Trigonal Po3As2 from first principles

This crystal was modelled from Po3Bi2 (R-3m; itself a constructed crystal) by replacing Bi by As.

Structure relaxed by r2SCAN+D3(BJ) in the program VASP.

Computing times, on virtual CPUs of a shared Intel Xeon server
Method | k-points | One run
r2SCAN+D3(BJ) (VASP) | 10×10×10 | 4.7 min on 2 CPUs
r2SCAN+D3(BJ) (VASP, second run) | 10×10×10 | 6.9 min on 1 CPU
HSE06+D3(BJ) (VASP) | 10×10×10 | 2.1 h on 16 CPUs
One run is the wall time to compute the 5-atom cell from scratch, at fixed geometry with those k-points, plus any analysis of its bands, orbitals and charges, which differs between methods. HSE06+D3(BJ) (VASP) takes its exact exchange from every second k-point along each axis.

The crystal is trigonal (R-3m). Its primitive cell in fractional coordinates:
a, b, c = 4.19, 4.19, 10.056 Å; α, β, γ = 90°, 102.03°, 120°
As 0.7945 0.3973 0.1918
As 0.2055 0.6027 0.8082
Po 0 0 0
Po 0.4262 0.2131 0.6393
Po 0.5738 0.7869 0.3607

In r2SCAN+D3(BJ) it is unstable against its elements.

Property | r2SCAN+D3(BJ)
Formation energy (eV/atom) | 0.078
Volume per atom (Å³) | 29.69

It has no band gap in r2SCAN+D3(BJ).